Relaxed structures: MgY on amorphous HfSiO4

The learned potential PET-MAD made the oxide and the electrode by melting and quenching. DFT then relaxed the atoms toward forces of 0.1 eV/Å.

A periodic stack of oxide and electrode (Hf19Mg22O76Si19Y21), relaxed in r2SCAN:
157
Lattice="10.5 0 0 0 10.5 0 0 0 26.4734" pbc="T T T"
Si 4.341 6.173 0.093
Si 9.183 7.269 0.225
Si 1.726 7.698 0.164
O 3.951 0.561 0.382
Hf 5.843 3.81 0.518
O 5.338 7.309 0.616
O 8.796 8.852 0.589
O 9.054 1.263 0.692
O 6.244 1.829 0.701
O 6.133 9.759 0.966
O 1.799 9.073 1.102
O 4.087 4.989 1.208
Si 5.321 0.649 1.285
Hf 2.106 0.778 1.355
O 2.028 6.732 1.71
O 8.917 6.653 1.74
Si 5.623 8.396 1.755
O 0.162 4.459 1.907
O 2.559 2.558 1.996
Hf 2.095 4.511 2.042
O 6.668 4.709 2.218
Si 9.236 1.382 2.298
O 4.276 8.698 2.593
O 0.343 1.098 2.674
O 5.032 0.795 2.843
Hf 8.963 4.785 2.82
O 6.807 8.019 2.754
Hf 8.638 8.618 2.82
O 8.488 0.06 2.885
O 8.741 2.784 2.916
Hf 2.23 8.187 3.04
O 2.429 10.262 3.295
Si 5.964 4.907 3.679
O 0.224 8.369 3.696
O 4.976 6.198 3.838
O 2.251 4.803 3.958
O 5.215 3.544 4.106
O 9.832 5.645 4.399
Hf 4.433 10.182 4.352
Hf 1.301 0.988 4.591
O 7.276 5.19 4.604
O 3.185 7.831 4.84
O 8.569 8.765 4.956
O 0.941 2.82 5.106
Si 4.711 7.222 5.09
O 5.553 8.62 5.151
Si 10.161 8.725 5.239
O 3.199 1.059 5.284
Si 1.904 4.107 5.4
O 5.734 0.692 5.517
Hf 4.779 2.514 5.715
O 0.378 10.1 5.677
Si 10.162 5.851 5.956
O 3.224 3.667 6.182
O 1.068 5.155 6.34
O 0.045 7.484 6.263
Mg 6.91 9.673 6.306
O 5.192 6.41 6.436
Hf 6.924 5.203 6.676
O 6.041 3.453 6.939
O 8.96 5.395 6.942
Y 1.156 7.809 8.498
Y 5.441 7.239 8.646
Mg 5.962 3.35 8.988
Mg 8.522 8.972 9.249
Y 8.584 5.637 9.42
Mg 8.81 1.563 9.464
Y 5.643 0.036 9.981
Mg 2.313 5.142 10.019
Y 1.543 0.24 10.759
Mg 3.811 2.624 11.271
Mg 3.437 8.009 11.357
Y 5.477 5.324 11.458
Y 10.271 3.51 11.73
Y 10.464 7.342 11.765
Mg 6.904 8.136 11.809
Mg 7.058 2.478 11.915
Y 9.199 0.103 12.589
Mg 4.357 0.127 13.047
Mg 2.672 5.295 13.095
Mg 7.939 5.336 13.263
Y 1.812 2.159 13.866
Y 1.659 9.098 14.316
Y 5.434 3.401 14.516
Y 5 7.201 14.541
Mg 8.417 7.93 14.514
Mg 8.913 2.678 14.667
Mg 6.793 0.036 14.787
Y 0.224 5.565 15.022
Y 3.884 0.672 16.448
Mg 2.887 4.305 16.366
Y 7.683 5.43 16.695
Mg 2.779 7.472 17.076
Y 9.626 9.489 17.056
Mg 7.42 1.751 17.253
Mg 6.317 8.699 17.251
Y 0.403 2.458 17.477
Mg 0.24 6.044 18.215
O 3.239 1.148 18.472
Si 2.964 2.78 18.76
Y 4.853 5.341 18.816
Mg 1.933 10.068 18.807
Mg 8.156 7.35 19.266
O 1.498 2.649 19.642
Y 8.204 3.81 19.691
O 4.069 3.49 19.815
Si 2.834 7.287 19.95
O 2.975 8.943 20.263
Y 9.454 0.292 20.622
O 4.268 6.679 20.804
O 1.573 6.68 20.879
O 9.133 2.422 21.184
O 6.592 3.459 21.189
O 3.312 1.301 21.405
Hf 1.425 2.561 21.71
Hf 4.488 2.94 21.814
O 0.661 4.382 21.897
Hf 3.555 9.928 21.937
O 0.679 0.489 21.986
Si 0.779 5.957 22.117
O 7.806 0.369 22.204
Si 4.817 6.428 22.345
O 5.468 9.596 22.261
O 9.81 6.573 22.435
O 6.398 6.487 22.474
Hf 7.662 2.462 22.555
O 4.43 4.888 22.706
O 1.91 8.856 22.74
O 5.746 1.853 23.034
Si 6.876 9.802 23.046
O 7.8 8.522 23.315
O 3.984 7.472 23.35
O 1.709 6.245 23.489
Hf 8.127 6.572 23.462
O 8.19 4.284 23.682
O 0.979 2.142 23.816
Si 2.4 7.694 23.798
O 3.223 0.2 23.921
Hf 1.07 10.486 23.936
Hf 3.499 4.116 24.388
O 6.52 10.371 24.591
Hf 4.729 1.223 24.681
O 8.109 1.973 24.654
O 9.788 10.163 24.696
Si 8.503 3.498 25.099
O 1.818 8.568 25.087
Si 0.905 2.725 25.342
O 5.095 5.317 25.424
O 8.365 6.709 25.439
O 10.027 3.507 25.575
O 4.535 2.928 25.662
O 2.003 3.837 25.71
Hf 8.293 0.079 25.814
O 2.978 6.779 25.945
O 1.204 1.279 26.092
O 7.606 4.102 26.271
O 0.247 7.099 26.365

A periodic stack of oxide and electrode (Hf19Mg22O76Si19Y21), relaxed in r2SCAN:
157
Lattice="10.5 0 0 0 10.5 0 0 0 26.9048" pbc="T T T"
O 3.917 9.736 0.021
O 1.86 2.86 0.226
Si 8.979 8.709 0.292
Hf 7.422 3.912 0.57
O 8.602 10.297 0.559
O 5.697 7.494 0.7
O 1.355 0.099 0.774
O 4.347 1.571 0.978
Hf 0.06 4.105 1.018
O 2.706 7.535 1.134
O 7.171 1.977 1.64
Si 7.686 0.417 1.719
Hf 2.182 1.545 1.715
O 8.803 7.899 1.662
O 8.742 4.88 1.825
Hf 4.814 8.844 1.804
O 5.653 4.174 1.904
O 6.287 10.164 2.058
O 0.647 5.906 2.209
O 0.422 2.537 2.387
Si 1.981 6.841 2.439
O 3.289 9.977 2.665
Hf 5.293 2.325 2.765
Hf 9.085 6.496 3.014
O 8.677 0.285 3.083
O 3.303 2.638 3.148
O 1.304 8.213 3.15
O 3.177 6.066 3.227
Hf 5.222 5.611 3.441
O 5.213 7.831 3.454
O 7.135 6.261 3.616
Si 2.152 9.503 3.729
O 1.452 0.515 3.881
Hf 10.173 1.809 4.138
O 5.995 3.716 4.332
O 8.675 8.284 4.288
O 8.463 2.73 4.413
O 4.933 1.291 4.532
Si 8.53 9.874 4.465
O 9.551 5.607 4.773
Hf 3.006 1.95 5.117
Hf 6.639 7.76 5.071
O 2.69 8.984 5.134
O 7.022 9.903 5.058
O 0.947 2.781 5.273
Si 7.206 3.213 5.311
O 9.565 0.18 5.424
O 5.122 6.2 5.397
Hf 3.569 7.42 5.967
O 3.224 3.555 6.23
Si 8.829 5.588 6.21
O 1.961 6.236 6.242
O 5.224 8.698 6.263
Hf 5.545 0.254 6.354
O 6.727 2.061 6.355
O 7.785 4.314 6.381
O 7.858 6.876 6.528
O 3.534 0.704 6.612
Hf 1.336 4.381 6.575
O 10.07 5.414 7.24
Y 9.339 0.048 7.816
Y 0.928 7.195 8.073
Mg 3.793 3.411 8.186
Y 7.166 2.722 8.493
Mg 7.786 7.451 8.528
Y 2.545 10.495 8.46
Mg 4.23 7.728 9.014
Mg 0.824 2.714 9.293
Y 6.352 10.208 9.908
Mg 5.873 5.355 10.142
Mg 9.52 5.121 10.256
Y 2.436 5.38 10.473
Y 9.89 8.67 10.718
Y 3.811 2.197 11.175
Y 9.063 1.364 11.277
Mg 3.153 9.113 11.435
Mg 5.958 7.695 12.174
Mg 6.831 3.474 12.27
Y 0.771 3.6 12.9
Mg 8.42 5.969 12.861
Mg 4.274 5.011 13.114
Y 5.791 0.524 13.205
Y 0.973 7.152 13.2
Y 0.974 0.074 13.868
Y 8.454 9.038 14.097
Mg 3.358 2.185 14.55
Mg 8.631 2.11 14.594
Y 3.81 8.433 14.575
Mg 5.951 3.247 15.281
Mg 9.486 5.197 15.556
Mg 2.614 5.4 15.562
Y 6.408 6.396 15.598
Mg 0.808 2.58 16.218
Y 0.667 8.028 16.381
Y 6.033 10.463 16.456
Mg 2.663 0.143 16.917
Mg 9.41 0.284 16.898
Mg 4.384 7.826 17.765
Y 3.737 3.186 17.895
Mg 0.755 5.024 17.881
Y 7.404 3.293 18.18
Y 7.934 8.143 18.422
Mg 4.765 0.183 19.234
O 0.637 4.965 19.937
O 3.146 3.557 20.131
O 8.752 3.991 20.296
O 8.819 6.731 20.397
O 7.979 9.386 20.404
O 6.412 3.273 20.53
Si 9.645 5.329 20.63
O 5.832 0.542 20.863
Si 1.845 4.207 20.875
Si 7.351 0.18 21.214
O 8.276 1.52 21.227
Hf 4.674 2.423 21.266
Si 7.81 3.084 21.324
O 1.065 3.083 21.748
O 2.408 5.383 21.797
Hf 7.975 7.963 21.919
O 9.982 5.281 22.188
O 2.019 7.98 22.191
O 6.256 7.179 22.377
O 7.402 9.906 22.722
O 7.906 3.612 22.832
O 3.313 2.492 22.857
Si 2.305 6.555 22.886
O 1.333 0.742 22.955
Si 1.682 2.3 23.045
O 5.833 1.814 23.099
Hf 2.479 9.637 23.15
O 9.305 7.541 23.262
O 4.427 9.703 23.253
O 3.81 6.559 23.532
Si 9.973 6.094 23.587
Si 5.411 6.615 23.641
O 6.042 5.085 23.859
O 1.064 6.227 23.93
Hf 5.911 0.106 24.038
Si 7.546 4.357 24.237
Hf 4.817 3.211 24.281
O 1.241 2.979 24.452
O 8.867 5.281 24.505
O 2.121 9.027 24.885
O 5.792 7.446 24.96
O 4.197 1.383 25.174
O 6.868 3.319 25.312
O 3.401 4.158 25.299
Si 1.895 3.775 25.737
O 6.155 0.22 26.047
O 7.881 8.152 26.139
O 0.925 4.932 26.313
Si 6.625 7.153 26.348
O 7.065 5.617 26.497
Si 4.659 0.637 26.553
O 10.448 8.467 26.623
Hf 1.842 8.94 26.804
O 9.168 3.23 26.902
